Relaxed structures from a DFT study of interstitial H near the interface of amorphous Al2O3 on amorphous InGaZnO4

They can include metastable forms and reference structures, such as a clean host or a free molecule. Learned potentials proposed many of the starting structures, and made any amorphous part.

A periodic cell (Al52Ga20In20O158Zn20), relaxed in r2SCAN:
270
Lattice="11 0 0 0 11 0 0 0 25.6374" pbc="T T T"
O 7.59 9.489 0.241
O 0.28 9.916 0.252
Ga 8.283 3.762 0.35
In 2.574 3.949 0.492
O 5.708 7.186 0.632
Zn 6.923 0.24 0.685
Zn 3.562 0.528 0.699
Ga 5.701 5.306 1.101
O 8.979 5.329 1.108
In 10.958 6.129 1.14
In 3.588 7.519 1.081
O 1.397 7.709 1.125
In 9.423 9.081 1.078
O 5.902 3.21 1.19
O 3.845 5.391 1.314
O 3.105 2.204 1.631
O 9.078 2.657 1.621
Zn 10.982 2.897 1.616
O 3.365 9.787 1.588
O 0.415 0.98 1.737
Zn 1.49 9.632 1.84
O 0.945 4.469 2.159
O 5.807 0.281 2.324
O 9.689 7.525 2.541
O 8.845 10.562 2.542
Ga 5.843 2.096 2.592
O 6.426 5.563 2.873
Zn 8.481 5.806 2.971
Ga 10.421 0.304 3.125
O 4.362 7.705 3.089
Ga 2.892 2.027 3.433
Zn 8.891 2.843 3.541
O 0.454 9.722 3.5
In 4.341 9.886 3.472
O 1.136 6.719 3.693
O 7.196 2.04 3.847
O 4.642 2.68 3.898
Zn 5.046 4.691 4.004
Ga 1.385 4.874 3.952
Ga 10.799 7.961 3.964
O 2.954 0.355 4.132
In 7.485 10.918 4.245
O 1.669 3.007 4.341
O 9.37 4.538 4.258
Zn 2.948 7.125 4.3
In 6.096 7.341 4.31
O 10.132 1.45 4.533
O 6.098 9.409 4.459
O 3.254 5.186 4.557
O 7.985 6.918 5.031
Zn 1.663 10.177 5.026
O 3.045 8.847 5.141
Ga 5.77 2.407 5.525
O 6.229 4.215 5.54
Zn 0.144 2.925 5.643
O 8.839 10.098 5.639
O 10.73 8.112 5.756
O 0.876 4.896 5.87
O 6.689 0.922 6.033
In 8.317 5.001 5.973
O 5.111 6.824 6.129
In 2.82 4.044 6.358
O 4.17 2.325 6.568
In 9.848 0.534 6.702
Zn 0.355 6.528 6.726
In 8.762 8.245 6.676
O 0.926 10.749 6.733
In 3.976 8.32 6.955
Zn 2.778 0.921 7.08
O 9.751 2.638 7.063
O 1.521 2.53 7.158
O 4.23 10.415 7.336
Zn 5.681 5.403 7.393
O 9.47 6.272 7.377
O 1.849 7.655 7.587
O 7.457 4.466 7.814
O 7.062 8.826 7.836
In 6.442 10.859 7.778
Ga 0.889 9.253 7.851
O 4.017 4.518 8.01
O 8.491 0.434 8.372
In 8.104 2.594 8.538
Ga 4.415 2.733 8.528
O 10.181 8.928 8.462
O 6.087 1.925 8.653
In 0.301 3.094 8.783
Zn 8.57 5.567 9.02
O 3.339 1.2 9.092
O 4.249 8.351 9.083
Ga 3.912 10.246 9.232
O 5.952 6.124 9.29
O 1.992 9.764 9.326
O 10.963 1.128 9.441
O 9.509 3.887 9.631
Zn 2.299 7.61 9.569
In 6.346 8.167 9.688
O 5.68 10.484 9.919
Zn 1.658 0.543 10.03
O 1.762 3.914 10.002
Ga 10.029 7.953 10.052
O 8.359 7.107 10.217
In 9.387 0.213 10.39
O 4.579 3.42 10.381
Ga 4.734 5.291 10.363
O 0.522 6.954 10.354
Zn 6.038 1.458 10.606
O 7.988 1.759 10.662
O 3.232 6.415 10.773
Ga 2.921 3.003 11.203
O 9.801 9.386 11.255
O 2.214 1.376 11.649
In 1.293 5.369 11.575
In 9.226 3.094 11.677
O 3.421 9.374 11.847
O 5.924 8.506 11.942
O 5.457 5.939 12.037
Zn 7.527 6.37 11.974
Ga 4.256 7.537 11.977
O 0.077 3.661 12.223
O 5.199 1.327 12.321
Zn 5.042 10.4 12.318
O 8.075 4.622 12.418
O 10.114 1.061 12.493
O 2.896 4.212 12.566
Ga 0.941 1.232 12.939
Ga 9.83 8.894 13.048
O 8.282 7.807 13.189
Ga 2.317 9.108 13.321
O 0.584 8.264 13.364
Zn 4.383 4.956 13.468
O 3.311 7.338 13.518
O 0.669 5.621 13.593
Ga 5.926 2.1 13.793
O 7.787 2.243 13.788
Ga 6.677 8.504 13.772
O 1.486 10.733 13.873
Al 0.175 3.993 14.015
O 6.266 10.274 14.047
Al 7.817 4.116 14.096
O 5.901 3.913 14.208
O 0.91 2.386 14.326
O 9.497 10.004 14.469
In 9.361 1.127 14.64
Al 0.661 6.984 14.623
O 9.533 3.893 14.709
O 7.497 5.586 15.098
O 3.047 9.214 15.137
O 5.669 7.796 15.195
Al 3.698 7.497 15.338
O 5.287 1.426 15.447
O 4.183 5.673 15.422
O 10.147 7.321 15.44
Al 1.849 10.411 15.622
O 1.99 6.736 15.722
Al 6.202 10.927 15.684
O 3.03 3.327 15.886
Al 5.876 5.363 15.91
Al 9.759 9.02 15.931
O 0.705 4.224 15.97
Al 1.365 2.445 16.099
Al 2.454 5.013 16.096
Al 8.647 6.523 16.107
O 7.869 0.319 16.164
O 2.213 0.919 16.371
O 10.447 1.882 16.431
O 8.153 8.302 16.364
O 0.377 9.666 16.379
Al 4.434 2.553 16.553
Al 9.904 3.771 16.555
O 8.24 3.061 16.864
Al 6.441 8.19 16.89
O 5.544 9.866 16.943
O 5.549 3.917 16.974
O 9.34 5.377 17.215
O 6.579 6.394 17.276
O 3.914 7.667 17.319
Al 8.22 1.393 17.476
O 2.635 10.063 17.834
Al 6.965 3.579 17.929
O 2.381 5.192 17.873
Al 4.152 9.299 17.894
O 4.138 1.689 18.109
O 1.495 2.528 18.082
Al 0.869 9.505 18.109
Al 2.473 0.902 18.293
O 6.721 1.849 18.324
Al 2.658 6.859 18.329
O 10.34 3.543 18.46
O 1.197 7.806 18.493
Al 10.849 1.813 18.696
O 6.615 8.395 18.711
O 10.128 9.092 18.656
O 0.722 0.176 18.789
O 9.265 0.88 18.766
Al 1.145 4.237 18.781
Al 7.116 6.627 19.018
Al 9.38 5.005 19.145
O 7.397 4.655 19.231
O 8.85 6.772 19.294
Al 10.552 7.427 19.342
Al 5.344 1.667 19.395
O 0.163 5.655 19.46
O 4.468 9.265 19.708
Al 9.445 10.357 19.671
O 3.414 6.68 19.942
Al 6.304 9.661 19.955
O 2.846 0.635 20.163
O 5.918 6.328 20.329
O 2.029 4.053 20.361
O 5.814 0.379 20.473
O 0.373 1.924 20.457
O 7.961 9.999 20.453
O 5.872 2.882 20.598
Al 1.005 0.2 20.678
Al 4.777 7.644 20.776
O 1.76 9.482 20.769
O 9.504 4.6 20.911
Al 6.067 4.652 20.912
Al 3.417 10.12 21.009
Al 2.879 5.426 21.061
O 10.775 7.539 21.101
O 10.351 10.535 21.125
Al 1.31 2.908 21.51
O 6.167 8.692 21.51
Al 10.866 5.712 21.557
O 4.324 4.633 21.746
Al 6.608 1.63 21.816
Al 1.362 8.07 21.79
O 1.654 6.266 22.003
O 3.573 8.322 21.986
Al 7.607 9.558 22.137
O 8.228 2.327 22.302
Al 8.791 4.189 22.44
O 7.104 4.843 22.385
O 1.072 0.396 22.509
O 2.681 2.456 22.596
O 0.367 3.933 22.558
O 3.896 10.89 22.667
O 6.903 0.055 22.88
Al 10.593 10.279 22.869
Al 4.142 3.356 22.957
O 9.733 5.88 23.041
O 9.049 9.089 23.029
O 5.573 2.315 23.138
Al 2.516 0.821 23.296
O 0.693 8.844 23.307
O 5.014 6.519 23.553
Al 4.126 7.981 23.625
Al 9.302 7.433 23.733
Al 5.333 10.841 23.72
Al 6.544 5.8 23.763
Al 8.753 1.768 23.911
O 10.033 0.558 24.185
O 9.309 3.546 24.242
O 7.586 7.187 24.193
Al 0.109 3.957 24.275
O 5.36 9.153 24.268
O 4.104 3.499 24.717
O 2.814 8.072 24.757
O 2.175 0.511 24.959
Al 5.718 2.617 25.041
Al 1.029 8.395 25.029
O 6.694 4.636 25.13
O 5.185 0.797 25.221
O 7.501 1.923 25.176
O 1.014 5.157 25.174
O 10.261 7.641 25.23
Al 6.569 8.245 25.205
O 0.605 2.592 25.317
Al 0.473 0.753 25.506

A periodic cell (Al104Ga40HIn40O316Zn40, charge +1), relaxed in HSE06:
541
Lattice="11 11 0 -11 11 0 0 0 25.6374" pbc="T T T"
O 7.563 9.345 0.249
O -3.378 9.522 0.174
O 0.271 9.901 0.223
O 0.227 20.917 0.221
Ga -2.672 14.737 0.278
In 2.572 3.965 0.518
In 2.61 14.96 0.48
O 5.679 7.124 0.64
O -5.316 7.363 0.644
Zn -4.088 11.259 0.641
Ga -2.982 3.598 0.653
Zn 3.55 11.528 0.701
Zn -7.464 11.57 0.658
Zn 6.662 10.886 0.805
Ga -5.309 5.52 1.033
O -2.005 16.313 1.043
O -2.071 5.174 1.136
In -0.096 6.093 1.14
In 3.562 7.498 1.081
In -7.46 7.592 1.052
O 1.367 7.676 1.105
In -1.586 9.083 1.067
Ga -5.327 16.269 1.103
In -0.027 17.122 1.131
O 1.371 18.734 1.093
In -1.59 20.041 1.094
O 6.112 14.102 1.184
O -5.181 14.232 1.185
O 3.854 16.452 1.215
O 3.819 5.384 1.334
Zn -0.093 2.882 1.631
O -7.682 9.836 1.579
O 3.337 9.756 1.571
O -7.974 13.219 1.638
O 3.141 13.227 1.629
O -1.9 13.675 1.601
Zn 0.006 13.876 1.605
O 0.362 0.936 1.744
O 0.416 11.949 1.721
O -1.971 2.528 1.777
Zn 1.462 9.605 1.817
Zn -9.563 9.699 1.818
O 0.961 15.454 2.147
O 0.873 4.455 2.191
O 5.605 11.247 2.331
O -5.19 11.287 2.305
O -1.33 7.485 2.498
O -2.172 10.552 2.494
O -1.337 18.479 2.527
O 8.781 10.471 2.586
Ga 5.829 13.032 2.602
Ga -5.188 13.103 2.575
O -4.632 5.586 2.821
O -4.605 16.554 2.879
Zn -2.554 16.755 2.901
Zn -2.556 5.771 2.988
O -6.708 7.711 3.054
O 4.324 7.682 3.095
Ga -0.603 11.282 3.086
Ga 10.344 11.279 3.121
Ga -8.166 13.014 3.439
Ga 2.88 12.999 3.425
O 0.415 9.696 3.48
In 4.263 9.842 3.491
In -6.731 9.882 3.462
Zn -2.134 13.844 3.512
O 0.398 20.695 3.487
Zn -2.155 2.759 3.686
O 1.099 6.697 3.721
O 1.1 17.687 3.651
O -3.822 13.039 3.802
Ga -0.232 7.94 3.933
O 7.141 12.91 3.885
O -6.402 13.649 3.884
O 4.632 13.65 3.881
Ga 1.392 15.851 3.935
Ga -0.23 18.925 3.946
Ga 1.334 4.848 3.98
Zn 5.038 15.648 3.978
Zn -6 15.671 4.004
In -3.611 10.909 4.13
O -8.107 11.335 4.122
O 2.892 11.324 4.111
O -1.71 15.544 4.247
O -1.71 4.498 4.301
Zn 2.922 7.081 4.307
In -4.988 7.334 4.274
In 6.052 7.328 4.335
O 1.668 13.986 4.334
Zn 2.898 18.105 4.258
O 1.612 2.981 4.361
O -4.966 9.387 4.391
O 6.055 9.389 4.416
In 7.482 10.842 4.354
O -0.865 12.448 4.48
O 3.248 16.166 4.537
O -0.904 1.374 4.58
O 3.202 5.139 4.577
O -3.097 6.884 4.959
Zn -9.4 10.146 5.021
Zn 1.608 10.151 5.037
O -8.012 8.815 5.124
O 2.984 8.816 5.143
O -3.099 17.917 5.112
O -2.246 10.075 5.499
Ga -5.317 13.393 5.519
Ga 5.746 13.36 5.533
O -4.834 15.188 5.542
O 6.217 15.166 5.505
Zn 0.118 2.885 5.689
O -0.382 8.091 5.722
O 8.809 10.059 5.739
Zn 0.151 13.938 5.657
O -0.321 19.057 5.732
O 0.884 15.881 5.841
O 0.837 4.886 5.901
O -4.437 11.868 5.931
In -2.762 5.012 5.977
In -2.739 15.994 5.963
O -5.911 6.818 6.117
O 5.021 6.819 6.125
O 6.653 11.881 6.089
In 2.808 15.011 6.337
In 2.771 4.021 6.391
In -2.351 8.229 6.541
In -1.219 11.535 6.493
O -6.88 13.302 6.591
O 4.152 13.303 6.564
Zn 0.278 6.537 6.718
O 0.82 10.719 6.724
Zn 0.323 17.494 6.718
In -2.255 19.187 6.715
O -10.106 10.705 6.754
In 9.835 11.482 6.781
In -7.107 8.272 6.93
In 3.89 8.305 6.962
O -1.256 13.596 7.028
O -1.268 2.574 7.107
Zn -8.262 11.902 7.109
Zn 2.763 11.918 7.113
O 1.486 2.516 7.199
O 1.509 13.519 7.169
O -6.824 10.365 7.3
O 4.169 10.387 7.332
Zn -5.368 5.394 7.409
O -1.627 6.322 7.363
Zn -5.368 16.377 7.382
O -1.545 17.215 7.381
O 1.724 7.694 7.624
O 1.808 18.627 7.593
In -4.629 10.81 7.663
O -3.576 4.441 7.803
O -3.944 8.802 7.781
In 6.444 10.813 7.816
O -3.566 15.419 7.792
O 7.056 8.792 7.869
Ga 0.823 9.31 7.939
Ga 0.865 20.224 7.887
O 3.983 4.474 8.014
O 3.984 15.487 7.979
O -2.564 11.415 8.142
O 8.472 11.416 8.429
In -2.911 13.544 8.506
Ga 4.391 13.722 8.543
O -0.837 19.872 8.477
In 8.07 13.573 8.555
Ga -6.591 13.695 8.561
O -0.862 9.068 8.675
O -4.921 12.875 8.658
O 6.063 12.915 8.67
In 0.244 3.039 8.819
In 0.254 14.012 8.792
Zn -2.469 5.555 9.014
O -6.781 8.304 9.03
Zn -2.417 16.476 9.024
O 4.202 8.321 9.062
O -7.658 12.134 9.105
O 3.322 12.184 9.113
Ga -7.103 10.191 9.192
Ga 3.885 10.22 9.219
O -5.075 6.099 9.305
O 5.903 6.093 9.27
O -9.02 9.726 9.34
O 1.978 9.771 9.365
O -0.035 1.072 9.471
O -0.037 12.09 9.533
O -1.549 3.856 9.647
Zn 2.248 7.586 9.587
In -4.694 8.141 9.63
O -1.551 14.761 9.638
Zn 2.261 18.568 9.58
In 6.301 8.108 9.678
O -5.284 10.361 9.791
O 5.661 10.424 9.874
O 1.644 3.911 10.043
In -1.631 10.917 9.98
O 1.662 14.905 10.005
Zn -9.332 11.498 10.079
Zn 1.663 11.523 10.135
Ga -1.021 18.922 10.076
O -2.685 7.094 10.236
Ga -1.01 7.921 10.177
O -2.665 18.035 10.217
Ga 4.683 5.278 10.348
O 0.479 6.927 10.421
O -6.508 14.421 10.378
O 4.51 14.433 10.376
Ga 4.704 16.292 10.404
O 0.48 17.941 10.399
In 9.386 11.214 10.452
Zn -4.856 12.222 10.559
Zn 6.027 12.367 10.579
O -2.909 12.485 10.59
O 7.967 12.733 10.688
O 3.198 6.401 10.775
O 3.223 17.427 10.782
Ga 2.849 3.021 11.196
Ga 2.849 14.033 11.189
O -1.257 9.386 11.333
O -1.259 20.36 11.274
In 1.2 5.34 11.64
In 1.178 16.332 11.594
In -1.845 3.068 11.718
O -8.848 12.405 11.677
O 2.171 12.424 11.711
In -1.797 13.829 11.727
O 3.393 9.347 11.848
O 5.9 8.464 11.95
O -7.608 9.367 11.855
O 5.432 5.92 12.013
Zn -3.503 6.371 11.996
Ga -6.775 7.52 12.001
Ga 4.218 7.505 11.977
O -5.099 8.473 11.992
Zn -3.445 17.249 11.958
O -5.571 5.931 12.061
O -5.747 12.213 12.241
O -0.045 3.691 12.316
O 5.221 12.224 12.287
O -0.05 14.687 12.252
Zn -5.999 10.327 12.422
Zn 5.022 10.324 12.355
O -2.886 15.495 12.389
O -0.911 1.025 12.527
O -2.898 4.647 12.479
O 2.837 15.273 12.512
O 2.813 4.221 12.559
O -0.872 12.088 12.807
Ga 0.895 1.25 12.983
Ga -1.208 8.968 13.136
Ga 0.951 12.271 13.066
Ga -1.198 19.897 13.07
O -2.697 18.742 13.203
O -2.705 7.788 13.26
Ga -8.716 9.12 13.331
Ga 2.293 9.115 13.333
Zn 4.359 4.883 13.412
O 0.54 8.293 13.441
O 0.547 19.272 13.418
O 3.256 7.346 13.51
Zn 4.343 15.886 13.466
O 3.264 18.379 13.535
O 0.59 16.612 13.638
O 0.581 5.626 13.668
Ga -5.067 13.031 13.701
Ga 5.959 13.03 13.714
Ga 6.692 8.429 13.754
Ga -4.319 8.455 13.81
O -3.22 13.173 13.793
O 7.821 13.212 13.787
O -9.511 10.753 13.892
O 1.551 10.754 13.913
O -5.125 14.838 14.028
O 5.875 14.828 14.047
Al 0.065 14.994 14.035
Al 0.048 4.013 14.113
Al -3.27 4.097 14.109
O -4.772 10.198 14.101
O 6.282 10.185 14.062
Al -3.237 15.041 14.054
O 1.023 13.543 14.338
O 0.816 2.416 14.361
O 9.508 9.972 14.529
O -1.518 9.95 14.635
Al 0.653 17.976 14.645
Al 0.646 7.002 14.669
In -1.697 12.077 14.806
In 9.319 12.085 14.761
O -1.545 14.805 14.834
O -1.585 3.853 14.885
O -3.518 16.566 15.026
O -3.556 5.601 15.095
O -7.928 9.25 15.127
O 3.12 9.228 15.108
O 5.747 7.59 15.199
O 4.129 5.684 15.333
Al -7.373 7.526 15.347
Al 3.651 7.5 15.314
O -5.263 7.625 15.267
O -5.697 12.455 15.385
O 5.354 12.45 15.4
O 4.124 16.716 15.363
O -0.794 7.249 15.639
Al -9.107 10.45 15.638
O -0.805 18.255 15.575
O 1.983 6.774 15.749
Al 1.961 10.445 15.65
Al -4.826 10.944 15.699
Al 6.214 10.922 15.666
O 3.053 3.381 15.806
O 3.087 14.418 15.841
Al -5.164 16.662 15.793
O 1.966 17.78 15.755
Al -5.19 5.721 15.879
Al -2.359 17.496 16.04
Al -1.184 19.991 15.989
Al 1.379 2.515 16.084
O 0.675 4.258 16.051
Al 2.464 5.044 16.059
Al -2.356 6.506 16.073
Al -1.168 8.987 16.095
Al 1.42 13.539 16.084
O 0.679 15.279 16.11
Al 2.453 16.06 16.102
O -3.186 11.327 16.237
O 7.857 11.319 16.217
O 8.187 8.264 16.326
O -8.794 11.994 16.322
O 2.249 12.01 16.306
O -2.814 8.248 16.399
O 0.479 9.674 16.366
Al -6.417 13.763 16.415
Al 4.608 13.769 16.415
O 0.423 20.69 16.394
O -0.514 1.88 16.511
O -0.456 12.885 16.468
Al -1.228 3.577 16.69
Al -1.152 14.594 16.655
O 5.548 9.742 16.776
O -5.478 9.765 16.825
O -5.255 15.096 16.776
O 5.734 15.12 16.809
Al 6.51 8.2 16.903
Al -4.494 8.231 16.962
O -2.085 5.165 17.232
O -2.909 13.824 17.228
O -2.047 16.158 17.182
O -7.055 7.683 17.303
O 3.978 7.661 17.264
O 8.052 13.831 17.262
O -4.319 17.376 17.332
O -4.367 6.396 17.423
Al -3.703 15.337 17.598
Al -3.736 4.352 17.657
O -8.299 10.18 17.732
O 2.735 10.173 17.68
O 2.526 5.214 17.829
Al 4.191 9.311 17.808
Al -3.105 12.177 17.78
Al 7.896 12.165 17.77
Al -6.835 9.33 17.854
O -6.73 12.94 17.933
O 4.289 12.935 17.921
O 2.53 16.228 17.87
O 1.522 2.596 18.063
Al 0.996 9.598 18.069
Al 2.629 12.062 18.136
O 1.548 13.591 18.06
Al 0.963 20.601 18.109
Al -8.383 12.059 18.154
Al 2.736 6.884 18.293
Al 2.729 17.89 18.351
O -0.688 3.539 18.508
O 1.385 7.963 18.535
O -0.812 9.108 18.54
O -0.668 14.529 18.493
Al -0.128 1.813 18.631
Al 1.152 4.332 18.607
O 6.482 11.532 18.631
Al -0.109 12.805 18.619
Al 1.164 15.314 18.64
O 1.369 18.96 18.575
O -0.802 20.113 18.624
O -4.267 8.511 18.74
O 6.746 8.477 18.683
O -4.523 11.562 18.651
O -1.673 11.832 18.745
O 0.117 5.776 18.845
O 0.869 11.217 18.817
O 9.295 11.859 18.808
O -10.161 11.24 18.853
O 0.136 16.756 18.924
Al -3.786 17.77 19.125
Al -1.531 5.081 19.206
Al -3.795 6.811 19.18
Al -1.529 16.052 19.206
Al -0.291 7.461 19.251
O -3.518 15.744 19.311
O -2.051 17.834 19.318
Al -0.306 18.447 19.29
O -3.522 4.73 19.378
O -2.054 6.852 19.36
Al 5.099 12.498 19.444
Al -5.9 12.519 19.474
O 4.547 9.332 19.588
O -6.458 9.366 19.634
Al -1.513 10.324 19.642
Al 6.373 9.936 19.749
Al 9.462 10.319 19.666
Al -4.629 9.996 19.791
O 3.478 6.758 19.903
O -7.679 11.897 19.898
O 3.319 11.885 19.879
O 3.488 17.747 19.952
O 1.891 4.303 20.304
O 5.947 6.37 20.312
O 1.916 15.249 20.343
O -5.029 6.39 20.393
O 0.463 12.936 20.434
O -5.014 13.813 20.438
O 0.412 1.971 20.481
O -3.005 10.207 20.491
O 7.965 10.189 20.5
O 5.969 13.76 20.475
Al -6.141 7.784 20.741
Al 4.855 7.763 20.691
Al -10.056 11.239 20.736
Al 0.985 11.226 20.698
O -8.986 9.78 20.843
O 2.064 9.776 20.834
O 5.511 11.294 20.826
Al -4.833 15.622 20.761
Al 6.163 15.606 20.808
O -1.153 4.767 20.946
Al 3.753 10.45 20.927
O -5.439 11.372 20.887
O -1.221 15.711 20.937
Al 2.994 5.503 21.025
O 0.171 7.501 20.961
Al -7.28 10.461 20.951
O 0.088 18.492 21.019
O -0.545 10.392 21.068
O 10.386 10.459 21.113
Al 2.973 16.485 21.065
Al 1.343 3.061 21.444
O 6.216 8.736 21.399
O -4.79 8.81 21.449
H 8.917 12.794 21.365
Al 1.323 14.01 21.463
O 4.382 4.569 21.621
O 4.403 15.58 21.671
Al 0.2 5.845 21.777
Al 1.691 8.222 21.753
Al 6.471 12.505 21.8
Al -4.399 12.691 21.797
Al 0.066 16.785 21.8
Al 1.641 19.191 21.764
O -7.391 8.317 21.978
O 3.656 8.304 21.979
O 1.927 6.375 22.131
Al 7.567 9.581 22.113
Al -3.416 9.672 22.116
O 8.269 12.955 22.062
O 1.837 17.308 22.134
O -2.734 13.358 22.234
O -3.794 4.884 22.348
O -3.808 15.843 22.277
Al -2.039 4.664 22.436
Al -2.117 15.198 22.379
O -10.019 11.481 22.543
O 1.011 11.486 22.52
O -8.304 13.454 22.477
O 2.709 13.464 22.506
O 0.662 4.153 22.62
O 0.467 14.99 22.622
O 3.863 10.94 22.758
O -7.159 10.957 22.755
Al -0.381 10.276 22.855
Al -6.866 14.377 22.91
Al 4.169 14.35 22.926
Al -0.419 21.246 22.881
O -1.146 6.119 23.019
O -1.948 9.149 22.975
O 9.034 9.062 22.98
O 6.86 11.003 22.97
O -3.993 11.157 22.995
O -5.404 13.395 23.119
O 5.65 13.393 23.107
O -1.202 16.93 23.082
O 0.75 8.865 23.267
Al -8.554 11.872 23.307
Al 2.471 11.864 23.306
O 0.738 19.868 23.267
O 5.03 6.418 23.579
O -5.988 6.543 23.588
Al 4.117 7.862 23.61
Al -6.863 8.015 23.614
Al -4.47 5.811 23.743
Al -5.653 10.926 23.698
Al -4.43 16.712 23.689
O -1.573 3.575 23.79
Al -1.723 7.577 23.764
Al 5.305 10.742 23.76
Al -2.307 12.716 23.847
Al 8.843 12.86 23.827
Al -1.722 18.448 23.75
O -3.417 7.208 24.168
O -5.625 9.216 24.202
O -0.993 11.545 24.167
O 9.977 11.537 24.157
O -1.668 14.532 24.182
O -3.42 18.11 24.162
Al 0.137 3.921 24.257
O 5.326 9.059 24.286
Al 0.12 14.919 24.31
O 2.81 8.003 24.748
O 4.107 14.408 24.702
O -6.958 14.495 24.677
O 2.819 19.132 24.744
Al 1.036 8.38 25.006
O 2.166 11.523 24.965
O -8.895 11.594 24.972
O 7.594 13.178 25.011
Al 5.771 13.597 24.992
Al -5.283 13.688 25.018
Al 1.019 19.416 25
Al -4.435 8.312 25.143
O -4.321 15.564 25.079
O -4.41 4.739 25.167
O 0.98 5.102 25.228
O -0.758 7.661 25.24
Al 6.541 8.117 25.171
O 5.27 11.764 25.232
O -5.816 11.856 25.214
O -3.493 12.968 25.17
O 1.024 16.122 25.199
O -0.747 18.661 25.221
O 0.401 2.557 25.323
O 0.599 13.559 25.319
Al 0.39 0.742 25.502
Al 0.45 11.733 25.489
